Relaxed crystal structures

La3Ge2Cl (Immm), relaxed in r2SCAN:
{"group": "Immm", "cell": {"a": 4.402, "b": 6.141, "c": 13.231}, "sites": [["La", "2a", 0, 0, 0], ["La", "4i", 0, 0, 0.3238], ["Ge", "4j", 0.5, 0, 0.1622], ["Cl", "2d", 0.5, 0, 0.5]]}

LaRu2Ge2 (I4/mmm), relaxed in r2SCAN:
{"group": "I4/mmm", "cell": {"a": 4.318, "c": 10.142}, "sites": [["La", "2a", 0, 0, 0], ["Ru", "4d", 0, 0.5, 0.25], ["Ge", "4e", 0, 0, 0.3629]]}

LaIrGe (I41md), relaxed in r2SCAN:
{"group": "I4_1md", "cell": {"a": 4.382, "c": 14.245}, "sites": [["La", "4a", 0, 0, 0], ["Ir", "4a", 0, 0, 0.5942], ["Ge", "4a", 0, 0, 0.4213]]}

LaRe4Ge2 (Cmmm), relaxed in r2SCAN:
{"group": "Cmmm", "cell": {"a": 4.208, "b": 14.516, "c": 4.173}, "sites": [["La", "2a", 0, 0, 0], ["Re", "4j", 0, 0.1969, 0.5], ["Re", "4i", 0, 0.2997, 0], ["Ge", "4j", 0, 0.4099, 0.5]]}

LaTc4Ge2 (Cmmm), relaxed in r2SCAN:
{"group": "Cmmm", "cell": {"a": 4.189, "b": 14.371, "c": 4.166}, "sites": [["La", "2a", 0, 0, 0], ["Tc", "4j", 0, 0.1989, 0.5], ["Tc", "4i", 0, 0.2994, 0], ["Ge", "4j", 0, 0.4085, 0.5]]}

LaIr2Ge2 (I4/mmm), relaxed in r2SCAN:
{"group": "I4/mmm", "cell": {"a": 4.202, "c": 10.659}, "sites": [["La", "2a", 0, 0, 0], ["Ir", "4d", 0, 0.5, 0.25], ["Ge", "4e", 0, 0, 0.373]]}

LaRe6Ge2 (P4/mmm), relaxed in r2SCAN:
{"group": "P4/mmm", "cell": {"a": 4.048, "c": 9.354}, "sites": [["La", "1a", 0, 0, 0], ["Ge", "2h", 0.5, 0.5, 0.1409], ["Re", "4i", 0, 0.5, 0.3108], ["Re", "1b", 0, 0, 0.5], ["Re", "1d", 0.5, 0.5, 0.5]]}

LaRe4Ge2 (I41/amd), relaxed in r2SCAN:
{"group": "I4_1/amd", "origin": 1, "cell": {"a": 4.196, "c": 28.993}, "sites": [["La", "4a", 0, 0, 0], ["Re", "8e", 0, 0, 0.3488], ["Re", "8e", 0, 0, 0.1498], ["Ge", "8e", 0, 0, 0.455]]}

LaRe4Ge2 (P42/mnm), relaxed in r2SCAN:
{"group": "P4_2/mnm", "cell": {"a": 7.58, "c": 4.201}, "sites": [["La", "2b", 0, 0, 0.5], ["Re", "8i", 0.9091, 0.3489, 0], ["Ge", "4f", 0.2093, 0.2093, 0]]}
